Relaxed structures from a DFT study of these cases:
- MoCl5 adsorbed on a full inhibitor layer of methanesulfonic acid (bound by MeSO3H → CH3SO3* + ½ H2; 6.1 per nm²) on bare W(110)
- the reaction [CH3O3S]* + MoCl5 → Cl* + [CH3O3S]MoCl4* at a full inhibitor layer of methanesulfonic acid (bound by MeSO3H → CH3SO3* + ½ H2; 6.1 per nm²) on bare W(110)
- the reaction MoCl5 → MoCl4* + Cl* at a full inhibitor layer of methanesulfonic acid (bound by MeSO3H → CH3SO3* + ½ H2; 6.1 per nm²) on bare W(110)
- MoCl5 adsorbed on a full inhibitor layer of methanesulfonic acid (bound by MeSO3H → CH3SO3* + ½ H2; 6.1 per nm²), less one molecule per cell, on bare W(110)
- the reaction MoCl5 → MoCl4* + Cl* at a full inhibitor layer of methanesulfonic acid (bound by MeSO3H → CH3SO3* + ½ H2; 6.1 per nm²), less one molecule per cell, on bare W(110)
- the reaction [CH3O3S]* + MoCl5 → Cl* + [CH3O3S]MoCl4* at a full inhibitor layer of methanesulfonic acid (bound by MeSO3H → CH3SO3* + ½ H2; 6.1 per nm²), less one molecule per cell, on bare W(110)

They can include metastable forms and reference structures, such as a clean host or a free molecule. Learned potentials proposed many of the starting structures, and made any amorphous part.

A slab (C9Cl5H27MoO27S9W84, net moment 2 μB), relaxed in r2SCAN+rVV10 with the first 42 atoms held:
162
Lattice="12.9382 0 0 -5.9863 11.47 0 0 0 30" pbc="T T F"
W 3.862 0.273 6
W 11.586 0.819 6
W 6.373 1.365 6
W 1.159 1.912 6
W 8.883 2.458 6
W 3.669 3.004 6
W -1.545 3.55 6
W 6.179 4.096 6
W 0.965 4.643 6
W 8.69 5.189 6
W 3.476 5.735 6
W -1.738 6.281 6
W 5.986 6.827 6
W 0.772 7.374 6
W 8.497 7.92 6
W 3.283 8.466 6
W -1.931 9.012 6
W 5.793 9.558 6
W 0.579 10.104 6
W -4.635 10.651 6
W 3.09 11.197 6
W 0 0 8.235
W 7.724 0.546 8.235
W 2.51 1.092 8.235
W 10.235 1.639 8.235
W 5.021 2.185 8.235
W -0.193 2.731 8.235
W 7.531 3.277 8.235
W 2.317 3.823 8.235
W 10.042 4.37 8.235
W 4.828 4.916 8.235
W -0.386 5.462 8.235
W 7.338 6.008 8.235
W 2.124 6.554 8.235
W -3.09 7.101 8.235
W 4.635 7.647 8.235
W -0.579 8.193 8.235
W 7.145 8.739 8.235
W 1.931 9.285 8.235
W -3.283 9.832 8.235
W 4.441 10.378 8.235
W -0.772 10.924 8.235
W 3.659 2.986 10.446
W 3.469 5.735 10.446
W 3.859 0.274 10.474
W 11.59 0.815 10.466
W 6.372 1.363 10.465
W 1.164 1.91 10.47
W 8.879 2.465 10.455
W -1.549 3.559 10.469
W 6.186 4.089 10.452
W 0.955 4.647 10.466
W 8.7 5.191 10.472
W -1.738 6.289 10.484
W 5.989 6.827 10.457
W 0.763 7.385 10.484
W 8.504 7.921 10.473
W 3.278 8.47 10.462
W -1.924 9.012 10.481
W 5.79 9.559 10.453
W 0.574 10.09 10.478
W -4.623 10.664 10.465
W 3.096 11.185 10.455
W 12.931 0.006 12.645
W 7.721 0.572 12.612
W 10.25 1.591 12.612
W 5.051 2.177 12.639
W -0.198 2.749 12.644
W 2.284 3.821 12.627
W 4.802 4.863 12.59
W 7.3 6.016 12.632
W 2.152 6.59 12.626
W 4.67 7.626 12.635
W 7.151 8.75 12.629
W 7.561 3.308 12.672
W 10.054 4.376 12.711
W -0.369 5.443 12.682
W -3.139 7.113 12.678
W 1.934 9.288 12.713
W -3.269 9.893 12.65
W 4.442 10.322 12.69
W -0.79 10.889 12.667
W 2.516 1.127 12.807
W -0.59 8.195 12.797
O 7.483 0.747 14.688
O 10.511 1.328 14.675
O 5.394 2.043 14.739
O 2.12 4.008 14.717
O 4.808 4.913 14.731
O 12.698 0.166 14.802
O -0.391 2.597 14.776
O 7.668 3.51 14.823
O 6.953 6.079 14.803
O 2.171 6.427 14.788
O -3.511 7.376 14.84
O 4.862 7.354 14.78
O 7.345 8.736 14.769
O 2.043 9.482 14.803
O -3.408 9.807 14.811
O 4.379 10.057 14.795
O -0.654 11.092 14.803
O 2.578 1.264 14.852
O 9.995 4.172 14.851
O 0.017 5.299 14.851
O -0.653 8.104 14.853
S 6.096 0.824 15.208
S 11.894 1.347 15.223
S 1.446 5.218 15.241
S 5.531 6.106 15.21
S -4.19 8.636 15.249
S 8.865 3.672 15.702
S 3.181 9.901 15.695
S 2.58 1.71 16.326
H 8.402 5.877 16.402
H 3.211 7.666 16.385
S -0.57 8.184 16.369
O 9.137 2.521 16.506
O 2.93 11.053 16.503
O 3.675 2.6 16.622
H -2.459 6.798 16.609
O 1.283 2.194 16.728
H -0.973 5.863 16.714
O 0.789 8.041 16.823
C 3.501 8.605 16.833
H -2.35 11.106 16.799
C 6.232 0.876 16.945
C 8.584 4.931 16.887
O -1.271 9.344 16.86
C 11.679 1.261 16.954
C 1.58 5.117 16.978
C 5.457 6.011 16.95
C -1.455 6.788 17.005
C -4.299 8.635 16.986
H 10.763 0.69 17.099
H 4.558 8.662 17.078
H -4.1 11.139 17.14
C 2.818 0.218 17.209
H 7.172 1.384 17.158
H 2.585 4.74 17.174
H 5.718 4.992 17.223
H 5.365 1.416 17.319
H 11.555 2.276 17.32
H 0.871 4.365 17.315
H 4.44 6.223 17.268
H 8.323 7.648 17.316
H 7.886 9.367 17.27
H 0.277 11.313 17.289
H -0.384 0.798 17.39
H 1.397 6.109 17.385
H 6.131 6.733 17.405
H -3.325 8.885 17.403
H 7.754 4.615 17.513
H 9.483 4.953 17.499
H 2.905 8.823 17.713
H -1.456 6.924 18.087
H 2.994 0.491 18.249
Cl 5.967 10.008 18.875
Cl 7.753 6.445 19.686
Cl 4.606 7.272 20.007
Mo 6.707 8.386 20.324
Cl -4.111 9.459 20.303
Cl 6.363 8.712 22.499

A slab (C8Cl5H24MoO24S8W84, net moment 2 μB), relaxed in r2SCAN+rVV10 with the first 42 atoms held:
154
Lattice="12.9382 0 0 -5.9863 11.47 0 0 0 30" pbc="T T F"
W 3.862 0.273 6
W 11.586 0.819 6
W 6.373 1.365 6
W 1.159 1.912 6
W 8.883 2.458 6
W 3.669 3.004 6
W -1.545 3.55 6
W 6.179 4.096 6
W 0.965 4.643 6
W 8.69 5.189 6
W 3.476 5.735 6
W -1.738 6.281 6
W 5.986 6.827 6
W 0.772 7.374 6
W 8.497 7.92 6
W 3.283 8.466 6
W -1.931 9.012 6
W 5.793 9.558 6
W 0.579 10.104 6
W -4.635 10.651 6
W 3.09 11.197 6
W 0 0 8.235
W 7.724 0.546 8.235
W 2.51 1.092 8.235
W 10.235 1.639 8.235
W 5.021 2.185 8.235
W -0.193 2.731 8.235
W 7.531 3.277 8.235
W 2.317 3.823 8.235
W 10.042 4.37 8.235
W 4.828 4.916 8.235
W -0.386 5.462 8.235
W 7.338 6.008 8.235
W 2.124 6.554 8.235
W -3.09 7.101 8.235
W 4.635 7.647 8.235
W -0.579 8.193 8.235
W 7.145 8.739 8.235
W 1.931 9.285 8.235
W -3.283 9.832 8.235
W 4.441 10.378 8.235
W -0.772 10.924 8.235
W 3.667 2.994 10.444
W 5.777 9.544 10.445
W 3.856 0.272 10.458
W 11.577 0.814 10.457
W 6.369 1.36 10.474
W 1.163 1.927 10.457
W 8.886 2.453 10.482
W -1.543 3.561 10.466
W 6.187 4.085 10.454
W 0.962 4.65 10.474
W 8.703 5.195 10.463
W 3.48 5.738 10.452
W -1.725 6.297 10.478
W 5.993 6.827 10.468
W 0.77 7.388 10.486
W 8.503 7.918 10.471
W 3.281 8.475 10.477
W -1.929 9.011 10.48
W 0.574 10.089 10.484
W -4.64 10.653 10.455
W 3.088 11.188 10.476
W 6.914 11.451 12.538
W 2.316 3.83 12.629
W 4.824 4.857 12.612
W 7.334 5.994 12.64
W 2.182 6.592 12.636
W 7.153 8.74 12.641
W 7.668 0.561 12.654
W 2.458 1.119 12.68
W 10.206 1.632 12.666
W 5.017 2.183 12.656
W -0.188 2.699 12.656
W 7.571 3.283 12.652
W 10.093 4.427 12.658
W -0.332 5.439 12.688
W -3.12 7.122 12.677
W 4.691 7.621 12.654
W 1.938 9.293 12.731
W -3.302 9.884 12.656
W 4.449 10.368 12.716
W -0.827 10.89 12.652
W -0.581 8.189 12.801
O 2.216 4.025 14.749
O 7.294 0.713 14.763
O 2.125 1.232 14.806
O 9.992 1.862 14.798
O 5.199 2.022 14.799
O -0.022 2.497 14.76
O 10.09 4.303 14.845
O 4.872 4.898 14.784
O 0.085 5.284 14.844
O 7.059 5.989 14.836
O 2.217 6.454 14.783
O 4.969 7.332 14.828
O -3.459 7.357 14.828
O -0.613 8.073 14.844
O 7.36 8.661 14.792
O 2.085 9.522 14.844
O -3.438 9.796 14.841
O 4.406 10.169 14.826
H 6.853 11.008 14.769
O -0.829 11.054 14.779
O 7.908 3.24 14.87
S 5.892 0.78 15.237
S 5.636 6.075 15.235
S 9.33 3.106 15.27
S 1.512 5.235 15.251
S -4.167 8.588 15.264
S 0.869 1.576 15.531
C -0.051 0.109 15.713
S 3.201 10.008 15.718
H 11.885 0.374 16.043
H 3.426 7.778 16.419
S -0.587 8.165 16.369
H -2.374 6.6 16.507
H -5.534 10.981 16.468
O 2.927 11.173 16.503
O 1.128 2.141 16.834
H -0.821 5.827 16.802
O -1.361 9.29 16.824
O 0.77 8.099 16.853
C 3.567 8.744 16.885
C 5.903 0.788 16.973
C 9.402 3 17.013
C 1.635 5.172 16.977
C 5.623 6.012 16.987
C -1.409 6.714 16.987
C -4.277 8.497 17.008
H 2.609 4.746 17.217
H 8.375 7.472 17.237
H 4.593 8.92 17.208
H 4.863 0.818 17.307
H 6.445 1.677 17.29
H 8.965 2.042 17.293
H 10.454 3.024 17.306
H 6.139 5.098 17.277
H 4.591 5.976 17.328
H 0.408 11.344 17.301
H 8.861 3.843 17.437
H 0.881 4.485 17.362
H 1.492 6.182 17.357
H 6.124 6.895 17.376
H -3.299 8.749 17.413
H 7.916 9.209 17.362
H 2.87 8.89 17.704
H -1.507 6.889 18.058
Cl -3.307 11.433 18.145
Cl 6.418 11.456 18.885
Mo 1.286 1.575 19.091
Cl 3.147 3.106 19.101
Cl -0.324 3.292 19.119
Cl 1.513 1.155 21.275

A slab (C8Cl5H24MoO24S8W84, net moment 2.5 μB), relaxed in r2SCAN+rVV10 with the first 42 atoms held:
154
Lattice="12.9382 0 0 -5.9863 11.47 0 0 0 30" pbc="T T F"
W 3.862 0.273 6
W 11.586 0.819 6
W 6.373 1.365 6
W 1.159 1.912 6
W 8.883 2.458 6
W 3.669 3.004 6
W -1.545 3.55 6
W 6.179 4.096 6
W 0.965 4.643 6
W 8.69 5.189 6
W 3.476 5.735 6
W -1.738 6.281 6
W 5.986 6.827 6
W 0.772 7.374 6
W 8.497 7.92 6
W 3.283 8.466 6
W -1.931 9.012 6
W 5.793 9.558 6
W 0.579 10.104 6
W -4.635 10.651 6
W 3.09 11.197 6
W 0 0 8.235
W 7.724 0.546 8.235
W 2.51 1.092 8.235
W 10.235 1.639 8.235
W 5.021 2.185 8.235
W -0.193 2.731 8.235
W 7.531 3.277 8.235
W 2.317 3.823 8.235
W 10.042 4.37 8.235
W 4.828 4.916 8.235
W -0.386 5.462 8.235
W 7.338 6.008 8.235
W 2.124 6.554 8.235
W -3.09 7.101 8.235
W 4.635 7.647 8.235
W -0.579 8.193 8.235
W 7.145 8.739 8.235
W 1.931 9.285 8.235
W -3.283 9.832 8.235
W 4.441 10.378 8.235
W -0.772 10.924 8.235
W 3.859 0.266 10.446
W 3.658 2.988 10.444
W 6.179 4.093 10.442
W 11.582 0.816 10.484
W 6.373 1.361 10.458
W 1.138 1.913 10.472
W 8.887 2.458 10.466
W -1.54 3.554 10.48
W 0.959 4.641 10.48
W 8.7 5.202 10.452
W 3.474 5.732 10.454
W -1.726 6.294 10.471
W 5.988 6.835 10.463
W 0.772 7.377 10.484
W 8.503 7.929 10.468
W 3.286 8.471 10.474
W -1.922 9.005 10.47
W 5.786 9.57 10.47
W 0.582 10.084 10.47
W -4.64 10.664 10.468
W 3.1 11.19 10.472
W 7.699 0.556 12.623
W 5.064 2.179 12.632
W 7.545 3.301 12.615
W 2.293 3.808 12.637
W 10.067 4.448 12.638
W 4.813 4.856 12.603
W 7.321 6.011 12.619
W 2.17 6.576 12.638
W 7.154 8.753 12.64
W -3.272 9.871 12.641
W -0.781 10.876 12.627
W 12.926 0.007 12.715
W 2.533 1.094 12.694
W 10.173 1.66 12.661
W -0.226 2.702 12.705
W -0.352 5.438 12.685
W -3.126 7.129 12.673
W 4.685 7.623 12.65
W 1.941 9.272 12.702
W 4.435 10.379 12.725
W -0.581 8.174 12.787
O 7.433 0.69 14.739
O -0.697 11.047 14.741
O 5.396 2.04 14.777
O 9.839 1.97 14.799
O 7.781 3.336 14.808
O 2.133 3.979 14.76
O 9.985 4.402 14.825
O 4.87 4.893 14.783
O 0.021 5.27 14.844
O 7.058 6.005 14.82
O 2.176 6.412 14.804
O 4.966 7.331 14.825
O -3.494 7.351 14.844
O 7.362 8.701 14.778
O 2.009 9.41 14.82
O -3.383 9.774 14.786
O 0.052 0.058 14.889
Cl 2.773 1.178 14.941
O -0.642 8.085 14.86
O 4.305 10.145 14.87
O -0.368 2.438 14.995
S 6.027 0.769 15.201
S 9.193 3.225 15.229
S 1.449 5.199 15.243
S 5.637 6.074 15.217
S -4.167 8.615 15.238
S 3.102 9.866 15.726
S -0.178 1.211 15.806
H 10.501 0.626 16.165
H 3.324 7.61 16.358
S -0.614 8.175 16.374
H -2.48 6.701 16.577
O 2.753 10.953 16.598
H -0.954 5.844 16.735
C 11.377 0.762 16.767
O 0.85 1.386 16.834
C 3.512 8.56 16.838
O -1.336 9.332 16.843
C 5.984 0.735 16.938
O 0.734 8.047 16.879
C 9.176 3.216 16.982
C 1.535 5.106 16.975
C 5.643 5.998 16.971
C -1.483 6.751 16.997
C -4.27 8.69 16.977
H 4.561 8.699 17.093
H 4.93 0.752 17.213
H 2.548 4.792 17.218
H 6.135 5.066 17.241
H -4.943 9.513 17.217
H 5.695 11.3 17.242
H 6.489 1.625 17.307
H 8.805 2.247 17.313
H 10.194 3.382 17.335
H 8.526 4.027 17.302
H 0.844 4.328 17.298
H 4.615 5.992 17.326
H 8.275 7.741 17.336
H 0.485 11.291 17.265
H 1.279 6.082 17.381
H 6.177 6.861 17.363
H -3.271 8.892 17.361
H 11.256 1.516 17.54
H 2.868 8.698 17.7
H -1.504 6.89 18.078
Cl 3.279 2.515 18.318
Mo 1.261 1.576 19.044
Cl -0.453 3.13 19.116
Cl -5.65 10.913 19.279
Cl 1.84 1.721 21.25

A slab (C8Cl5H24MoO24S8W84, net moment 2.5 μB), relaxed in r2SCAN+rVV10 with the first 42 atoms held:
154
Lattice="12.9382 0 0 -5.9863 11.47 0 0 0 30" pbc="T T F"
W 3.862 0.273 6
W 11.586 0.819 6
W 6.373 1.365 6
W 1.159 1.912 6
W 8.883 2.458 6
W 3.669 3.004 6
W -1.545 3.55 6
W 6.179 4.096 6
W 0.965 4.643 6
W 8.69 5.189 6
W 3.476 5.735 6
W -1.738 6.281 6
W 5.986 6.827 6
W 0.772 7.374 6
W 8.497 7.92 6
W 3.283 8.466 6
W -1.931 9.012 6
W 5.793 9.558 6
W 0.579 10.104 6
W -4.635 10.651 6
W 3.09 11.197 6
W 0 0 8.235
W 7.724 0.546 8.235
W 2.51 1.092 8.235
W 10.235 1.639 8.235
W 5.021 2.185 8.235
W -0.193 2.731 8.235
W 7.531 3.277 8.235
W 2.317 3.823 8.235
W 10.042 4.37 8.235
W 4.828 4.916 8.235
W -0.386 5.462 8.235
W 7.338 6.008 8.235
W 2.124 6.554 8.235
W -3.09 7.101 8.235
W 4.635 7.647 8.235
W -0.579 8.193 8.235
W 7.145 8.739 8.235
W 1.931 9.285 8.235
W -3.283 9.832 8.235
W 4.441 10.378 8.235
W -0.772 10.924 8.235
W 3.86 0.267 10.446
W 3.658 2.988 10.444
W 6.179 4.093 10.442
W 11.582 0.816 10.484
W 6.373 1.361 10.457
W 1.138 1.913 10.472
W 8.887 2.458 10.466
W -1.54 3.554 10.48
W 0.959 4.641 10.48
W 8.699 5.202 10.453
W 3.474 5.733 10.454
W -1.726 6.295 10.47
W 5.988 6.835 10.464
W 0.771 7.377 10.484
W 8.502 7.929 10.467
W 3.286 8.47 10.474
W -1.922 9.005 10.47
W 5.786 9.57 10.47
W 0.582 10.084 10.471
W -4.64 10.664 10.468
W 3.1 11.19 10.472
W 7.698 0.558 12.623
W 5.062 2.179 12.631
W 7.545 3.299 12.614
W 2.293 3.807 12.638
W 10.066 4.448 12.638
W 4.813 4.856 12.604
W 7.32 6.011 12.62
W 2.17 6.576 12.638
W 7.154 8.753 12.64
W -3.272 9.872 12.64
W -0.781 10.876 12.628
W 12.925 0.008 12.715
W 2.534 1.097 12.695
W 10.172 1.66 12.661
W -0.227 2.703 12.705
W -0.352 5.439 12.684
W -3.126 7.13 12.672
W 4.684 7.623 12.651
W 1.941 9.272 12.701
W 4.435 10.379 12.725
W -0.581 8.174 12.787
O 7.432 0.69 14.738
O -0.698 11.047 14.741
O 5.395 2.04 14.778
O 9.838 1.97 14.8
O 7.78 3.336 14.808
O 2.132 3.978 14.76
O 9.984 4.402 14.824
O 4.869 4.894 14.781
O 0.02 5.27 14.843
O 7.057 6.005 14.82
O 2.176 6.41 14.804
O 4.965 7.331 14.826
O -3.495 7.351 14.843
O 7.361 8.701 14.777
O 2.009 9.411 14.82
O -3.384 9.774 14.786
O 0.052 0.06 14.89
Cl 2.773 1.176 14.942
O -0.643 8.084 14.86
O 4.304 10.145 14.87
O -0.371 2.439 14.991
S 6.027 0.769 15.201
S 9.193 3.226 15.23
S 1.448 5.198 15.244
S 5.635 6.074 15.218
S -4.168 8.615 15.238
S 3.101 9.867 15.727
S -0.178 1.214 15.805
H 10.502 0.625 16.166
H 3.324 7.612 16.359
S -0.614 8.173 16.373
H -2.477 6.696 16.569
O 2.752 10.955 16.597
H -0.95 5.843 16.741
C 11.378 0.764 16.768
O 0.85 1.396 16.832
C 3.512 8.561 16.839
O -1.337 9.33 16.842
C 5.985 0.735 16.938
O 0.734 8.045 16.879
C 9.176 3.219 16.982
C 1.533 5.104 16.975
C 5.64 5.995 16.972
C -1.484 6.75 16.996
C -4.271 8.686 16.977
H 4.561 8.7 17.094
H 4.933 0.772 17.215
H 2.544 4.786 17.219
H 6.129 5.061 17.241
H -4.951 9.503 17.22
H 5.699 11.305 17.245
H 6.51 1.613 17.307
H 8.81 2.249 17.316
H 10.193 3.39 17.334
H 8.523 4.029 17.302
H 0.838 4.328 17.297
H 4.612 5.991 17.325
H 8.282 7.733 17.334
H 0.469 11.28 17.262
H 1.279 6.081 17.382
H 6.176 6.856 17.366
H -3.274 8.894 17.361
H 11.254 1.52 17.539
H 2.868 8.701 17.701
H -1.512 6.893 18.076
Cl 3.283 2.515 18.319
Mo 1.261 1.587 19.044
Cl -0.462 3.133 19.114
Cl -5.636 10.921 19.278
Cl 1.831 1.744 21.252

A slab (C8H24O24S8W84), relaxed in r2SCAN+rVV10 with the first 42 atoms held:
148
Lattice="12.9382 0 0 -5.9863 11.47 0 0 0 25" pbc="T T F"
W 3.862 0.273 6
W 11.586 0.819 6
W 6.373 1.365 6
W 1.159 1.912 6
W 8.883 2.458 6
W 3.669 3.004 6
W -1.545 3.55 6
W 6.179 4.096 6
W 0.965 4.643 6
W 8.69 5.189 6
W 3.476 5.735 6
W -1.738 6.281 6
W 5.986 6.827 6
W 0.772 7.374 6
W 8.497 7.92 6
W 3.283 8.466 6
W -1.931 9.012 6
W 5.793 9.558 6
W 0.579 10.104 6
W -4.635 10.651 6
W 3.09 11.197 6
W 0 0 8.235
W 7.724 0.546 8.235
W 2.51 1.092 8.235
W 10.235 1.639 8.235
W 5.021 2.185 8.235
W -0.193 2.731 8.235
W 7.531 3.277 8.235
W 2.317 3.823 8.235
W 10.042 4.37 8.235
W 4.828 4.916 8.235
W -0.386 5.462 8.235
W 7.338 6.008 8.235
W 2.124 6.554 8.235
W -3.09 7.101 8.235
W 4.635 7.647 8.235
W -0.579 8.193 8.235
W 7.145 8.739 8.235
W 1.931 9.285 8.235
W -3.283 9.832 8.235
W 4.441 10.378 8.235
W -0.772 10.924 8.235
W 3.666 2.998 10.444
W 3.856 0.272 10.451
W 11.573 0.813 10.462
W 6.369 1.363 10.47
W 1.152 1.914 10.47
W 8.884 2.455 10.477
W -1.542 3.557 10.471
W 6.184 4.089 10.453
W 0.963 4.65 10.474
W 8.704 5.194 10.462
W 3.477 5.739 10.457
W -1.725 6.294 10.478
W 5.991 6.828 10.464
W 0.772 7.386 10.492
W 8.506 7.918 10.467
W 3.28 8.474 10.478
W -1.921 9.006 10.478
W 5.781 9.556 10.456
W 0.578 10.091 10.48
W -4.641 10.65 10.454
W 3.089 11.191 10.477
W 7.67 0.562 12.645
W 2.482 1.118 12.645
W 5.02 2.185 12.65
W -0.192 2.705 12.648
W 7.561 3.286 12.642
W 2.32 3.83 12.629
W 4.825 4.863 12.614
W 7.337 5.996 12.63
W 2.177 6.59 12.645
W 7.155 8.736 12.629
W -3.293 9.874 12.631
W -0.82 10.895 12.637
W 6.914 11.434 12.627
W 10.196 1.638 12.659
W 10.088 4.424 12.653
W -0.336 5.443 12.682
W -3.116 7.126 12.678
W 4.687 7.621 12.651
W 1.934 9.296 12.725
W 4.438 10.368 12.713
W -0.578 8.188 12.774
O 0.057 0.011 14.83
O 7.311 0.71 14.787
O 2.193 1.225 14.836
O 9.969 1.865 14.828
O 5.2 2.008 14.838
O 2.213 3.991 14.796
O 4.884 4.903 14.82
O 7.082 6.003 14.843
O 2.202 6.434 14.846
O 4.983 7.347 14.84
O 7.348 8.7 14.787
O -3.425 9.84 14.823
O -0.82 11.032 14.786
O 0.004 2.453 14.885
O 7.873 3.249 14.868
O 10.067 4.314 14.872
O 0.063 5.247 14.881
O -3.473 7.395 14.876
O -0.633 8.12 14.923
O 2.06 9.546 14.879
O 4.389 10.206 14.861
S 5.903 0.76 15.22
S 0.768 1.236 15.233
S 9.296 3.113 15.247
S 1.494 5.203 15.242
S 5.657 6.09 15.218
S -4.179 8.644 15.231
S 3.192 10.004 15.733
H 3.366 7.742 16.35
S -0.615 8.172 16.416
H -1.003 5.832 16.626
H -2.506 6.732 16.637
O 2.923 11.125 16.596
C 3.551 8.683 16.85
O -1.35 9.306 16.945
C 5.919 0.723 16.969
C 0.814 1.197 16.993
C 9.313 3.018 17.002
C 1.57 5.113 16.998
C 5.671 6.053 16.98
C -1.486 6.727 17
O 0.726 8.037 16.955
C -4.303 8.685 16.986
H 4.594 8.798 17.142
H 7.872 9.425 17.224
H 1.383 0.316 17.282
H 4.885 0.649 17.295
H 6.39 1.642 17.312
H 8.892 2.049 17.269
H 1.32 2.096 17.337
H 10.354 3.08 17.317
H 0.851 4.361 17.318
H 2.583 4.807 17.252
H 6.169 5.13 17.273
H 4.644 6.072 17.335
H 6.21 6.925 17.34
H 8.327 7.696 17.318
H 0.497 11.313 17.269
H -0.21 1.147 17.358
H 8.738 3.851 17.401
H 1.321 6.101 17.388
H -3.322 8.953 17.378
H 2.874 8.815 17.688
H -1.442 6.786 18.087

A slab (C8Cl5H24MoO24S8W84, net moment 2.2 μB), relaxed in r2SCAN+rVV10 with the first 42 atoms held:
154
Lattice="12.9382 0 0 -5.9863 11.47 0 0 0 30" pbc="T T F"
W 3.862 0.273 6
W 11.586 0.819 6
W 6.373 1.365 6
W 1.159 1.912 6
W 8.883 2.458 6
W 3.669 3.004 6
W -1.545 3.55 6
W 6.179 4.096 6
W 0.965 4.643 6
W 8.69 5.189 6
W 3.476 5.735 6
W -1.738 6.281 6
W 5.986 6.827 6
W 0.772 7.374 6
W 8.497 7.92 6
W 3.283 8.466 6
W -1.931 9.012 6
W 5.793 9.558 6
W 0.579 10.104 6
W -4.635 10.651 6
W 3.09 11.197 6
W 0 0 8.235
W 7.724 0.546 8.235
W 2.51 1.092 8.235
W 10.235 1.639 8.235
W 5.021 2.185 8.235
W -0.193 2.731 8.235
W 7.531 3.277 8.235
W 2.317 3.823 8.235
W 10.042 4.37 8.235
W 4.828 4.916 8.235
W -0.386 5.462 8.235
W 7.338 6.008 8.235
W 2.124 6.554 8.235
W -3.09 7.101 8.235
W 4.635 7.647 8.235
W -0.579 8.193 8.235
W 7.145 8.739 8.235
W 1.931 9.285 8.235
W -3.283 9.832 8.235
W 4.441 10.378 8.235
W -0.772 10.924 8.235
W 6.164 4.089 10.436
W 3.848 0.273 10.456
W 11.579 0.81 10.467
W 6.361 1.355 10.459
W 1.153 1.909 10.489
W 8.879 2.444 10.466
W 3.647 3 10.467
W -1.55 3.541 10.484
W 0.962 4.64 10.476
W 8.703 5.188 10.453
W 3.466 5.737 10.465
W -1.711 6.297 10.469
W 5.99 6.834 10.457
W 0.792 7.383 10.482
W 8.508 7.926 10.455
W 3.298 8.485 10.472
W -1.917 9.003 10.47
W 5.797 9.569 10.47
W 0.582 10.082 10.479
W -4.639 10.661 10.476
W 3.094 11.194 10.48
W 7.665 0.554 12.64
W 5.009 2.166 12.646
W -0.242 2.726 12.624
W 7.509 3.271 12.6
W 10 4.419 12.641
W 4.823 4.864 12.613
W -0.342 5.502 12.641
W 7.34 6.008 12.587
W 2.148 6.549 12.603
W -3.089 7.11 12.636
W 4.684 7.618 12.642
W 7.185 8.74 12.627
W -3.268 9.846 12.641
W -0.82 10.89 12.613
W -0.011 0.027 12.729
W 2.487 1.102 12.698
W 10.17 1.649 12.696
W 2.34 3.841 12.724
W 1.981 9.275 12.721
W 4.479 10.392 12.719
W -0.538 8.166 12.842
Cl -0.45 4.117 14.637
O 7.643 3.195 14.709
O -0.861 10.996 14.748
O 7.262 0.656 14.778
O 9.82 1.926 14.8
O 5.165 1.961 14.808
O 5.022 4.926 14.751
O 7.156 6.028 14.773
O -3.368 7.225 14.754
O 5.037 7.366 14.798
O -0.5 8.3 14.844
O 7.434 8.593 14.781
O 2.193 9.526 14.803
O -3.348 9.64 14.819
O 4.488 10.224 14.816
O 0.168 0.03 14.89
O 2.372 1.033 14.874
O 2.417 3.796 14.882
O 9.722 4.358 14.918
S 5.857 0.713 15.222
S 5.743 6.133 15.193
S -4.095 8.431 15.219
S 9.033 3.104 15.251
S 1.179 0.741 15.717
S 3.28 10.042 15.698
O 2.799 5.899 16.043
S 2.565 4.483 16.185
O 0.6 1.911 16.366
H 4.776 3.687 16.418
H -1.667 6.398 16.399
S -0.468 8.413 16.378
H 3.484 7.819 16.457
O 2.963 11.2 16.473
H 0.094 6.16 16.563
H -3.502 10.523 16.706
O -1.564 9.237 16.842
C 8.763 2.825 16.949
C 5.786 6.157 16.946
C -0.756 6.764 16.866
O 0.818 8.818 16.871
C 3.681 8.797 16.872
C 5.825 0.638 16.966
H 8.244 1.87 16.978
C 3.868 3.629 17
H 8.584 7.051 17.016
C -4.215 8.13 16.955
C -4.267 11.21 17.036
H 3.538 2.596 17.07
O 1.408 4.269 17.088
H 4.731 8.953 17.114
H 6.293 7.072 17.235
H 4.799 0.419 17.258
H 8.167 3.646 17.342
H 6.337 5.284 17.288
H 4.763 6.158 17.311
H 0.499 11.293 17.261
H 6.147 1.595 17.368
H -3.28 8.421 17.427
H 7.874 8.67 17.356
H 9.721 2.757 17.459
H -5.153 10.75 17.468
H 3.046 8.986 17.732
H 2.131 0.424 17.784
Cl -1.464 4.016 17.865
H 3.952 4.025 18.01
H -0.838 6.754 17.952
Mo 0.547 2.919 18.469
Cl 12.271 1.085 19.147
Cl 2.6 1.917 19.313
Cl 0.667 4.3 20.266
